Relaxed structures: In0.5Ga0.5As/In0.25Al0.75As0.875Sb0.125 on In0.375Ga0.625As(001)

Each layer is strained to the substrate's lattice, and an alloy is one quasirandom cell.

A superlattice of the two layers (Al18As45Ga12In18Sb3), relaxed in r2SCAN:
96
Lattice="8.2222 0 0 0 8.2222 0 0 0 35.2784" pbc="T T T"
In 0.004 0.015 0.648
Ga 0.004 4.099 0.59
Ga 4.115 0.1 0.698
Ga 4.114 4.011 0.704
As 2.032 4.062 2.008
As 6.193 4.16 2.043
As 2.155 0.05 2.131
As 6.075 8.162 2.162
In 2.092 6.127 3.603
Ga 6.129 6.123 3.555
In 2.072 2.1 3.708
In 6.161 2.09 3.656
As 8.105 6.163 5.01
As 4.23 6.06 5.129
As 8.214 2.049 5.23
As 4.133 2.167 5.294
Ga 4.162 4.162 6.695
In 8.184 4.173 6.705
In 4.153 8.179 6.691
In 8.173 8.152 6.709
As 2.169 4.226 8.124
As 6.062 4.125 8.246
As 2.057 8.109 8.239
As 6.158 0.002 8.359
In 2.09 2.091 9.657
Ga 6.126 2.097 9.677
Ga 2.1 6.13 9.655
Ga 6.133 6.141 9.666
As 0 6.061 10.976
As 8.115 2.17 11.094
As 4.121 6.171 11.091
As 4.214 2.05 11.208
Ga 4.146 4.155 12.51
Ga 8.174 4.161 12.517
Ga 4.159 8.176 12.547
In 8.18 8.185 12.504
As 2.061 4.138 13.81
As 2.146 8.202 13.919
As 6.144 4.23 13.962
As 6.082 8.102 14.074
In 2.101 2.094 15.412
In 6.12 2.088 15.479
In 2.082 6.133 15.495
Ga 6.126 6.128 15.54
As 0.029 2.158 16.958
As 8.135 6.069 16.974
As 4.076 2.061 17.102
As 4.185 6.154 17.078
In 0.007 0.025 18.441
Al 0.011 4.085 18.429
Al 4.104 0.005 18.45
Al 4.096 4.102 18.456
As 6.167 3.978 19.768
As 6.063 0.118 19.894
As 2.053 4.106 19.875
As 2.156 0.006 19.958
In 6.188 6.117 21.246
Al 2.097 2.072 21.345
Al 6.127 2.095 21.336
Al 2.021 6.151 21.279
As 8.212 2.082 22.638
As 0.08 6.143 22.727
As 4.128 2.098 22.833
Sb 4.039 6.145 22.94
In 8.151 0.024 24.24
Al 4.207 0.132 24.33
In 0.016 4.087 24.331
Al 4.112 3.996 24.417
Sb 2.124 0.016 25.892
As 6.098 0.017 25.883
As 2.152 4.082 25.878
As 6.083 4.092 25.863
Al 6.129 2.07 27.271
Al 2.096 6.05 27.342
Al 6.115 6.148 27.255
Al 2.079 2.16 27.357
As 8.203 2.175 28.593
As 8.197 6.051 28.622
As 4.114 2.063 28.737
As 4.127 6.156 28.766
In 0.02 0.03 30.073
Al 4.091 0.017 30.144
Al 4.115 4.092 30.138
Al 8.208 4.08 30.106
As 6.09 0.119 31.549
As 6.169 3.991 31.474
As 2.045 4.081 31.519
As 2.127 0.022 31.64
Al 1.992 6.129 32.911
In 6.226 6.143 32.935
Al 2.074 2.088 33.031
Al 6.144 2.082 33.016
As 8.209 2.138 34.373
As 0.105 6.086 34.44
As 4.125 2.069 34.473
Sb 4.019 6.158 34.54
